Relaxed structures: In0.125Ga0.875As0.0625Sb0.9375/InAs0.9375Sb0.0625 on GaSb(001)

Each layer is strained to the substrate's lattice, and an alloy is one quasirandom cell.

A superlattice of the two layers (As25Ga22In26Sb23), relaxed in r2SCAN:
96
Lattice="8.6394 0 0 0 8.6394 0 0 0 36.8378" pbc="T T T"
Ga 4.312 4.317 0.709
Ga 4.237 0.005 0.837
Ga 0.006 4.328 0.78
Ga 0.089 8.635 0.865
As 2.171 0.007 2.279
Sb 2.19 4.314 2.257
Sb 6.449 4.324 2.26
Sb 6.474 8.637 2.31
Ga 2.183 2.077 3.723
Ga 2.187 6.565 3.681
Ga 6.455 2.179 3.805
Ga 6.451 6.463 3.809
Sb 0.041 6.416 5.221
Sb 4.3 2.141 5.349
Sb 0.018 2.226 5.258
Sb 4.276 6.498 5.32
Ga 0.045 4.338 6.847
Ga 4.282 4.335 6.861
In 0.02 8.623 6.893
Ga 4.293 8.623 6.896
Sb 6.486 4.403 8.361
Sb 2.162 4.319 8.455
Sb 6.386 8.546 8.466
Sb 2.246 0.003 8.552
Ga 2.184 2.186 10.041
Ga 2.181 6.454 10.03
In 6.468 2.172 10.052
Ga 6.46 6.46 10.05
Sb 0.018 6.487 11.565
Sb 4.302 6.461 11.609
Sb 0.106 2.145 11.654
Sb 4.224 2.165 11.694
Ga 0.022 4.339 13.116
Ga 4.3 4.335 13.17
Ga 0.112 8.614 13.182
Ga 4.208 8.614 13.191
Sb 6.494 4.32 14.645
As 2.157 8.613 14.646
Sb 6.483 8.635 14.618
Sb 2.146 4.341 14.679
Ga 2.153 2.051 16.079
Ga 2.155 6.585 16.12
Ga 6.486 2.145 16.163
Ga 6.484 6.491 16.165
Sb 4.299 2.132 17.639
Sb 0.021 2.13 17.655
Sb 0.011 6.508 17.668
Sb 4.308 6.506 17.653
In 4.325 0.001 19.434
In 8.633 0.002 19.45
In 0.025 4.317 19.393
In 4.294 4.317 19.381
As 2.165 4.324 20.945
As 6.473 4.321 20.898
As 6.473 -0.001 20.964
As 2.165 8.637 20.956
In 2.173 2.162 22.468
In 6.465 2.177 22.457
In 2.161 6.478 22.485
In 6.476 6.464 22.471
As 4.321 2.166 24.007
As 8.636 2.166 23.955
As 4.322 6.476 24.011
As 8.635 6.476 24.003
In 4.32 0.002 25.537
In 8.636 0.027 25.498
In -0.001 4.295 25.504
In 4.318 4.32 25.543
As 2.14 0.025 27.047
As 6.497 0.025 27.045
As 2.14 4.298 27.048
As 6.496 4.297 27.045
In 2.07 6.478 28.532
In 6.566 6.48 28.525
In 2.156 2.164 28.622
In 6.481 2.162 28.616
As 8.634 6.475 30.149
As 4.322 2.167 30.156
As 8.634 2.168 30.151
Sb 4.322 6.475 30.156
In 8.637 0.005 31.671
In 8.625 4.318 31.698
In 4.319 0.091 31.77
In 4.332 4.232 31.793
As 2.13 0.02 33.237
As 6.507 0.019 33.243
As 2.133 4.303 33.252
As 6.505 4.304 33.305
In 2.153 6.487 34.745
In 6.511 2.129 34.82
In 2.127 2.156 34.782
In 6.485 6.512 34.788
As 4.301 2.131 36.296
As 0.022 6.502 36.326
As 4.298 6.51 36.298
As 0.018 2.141 36.368
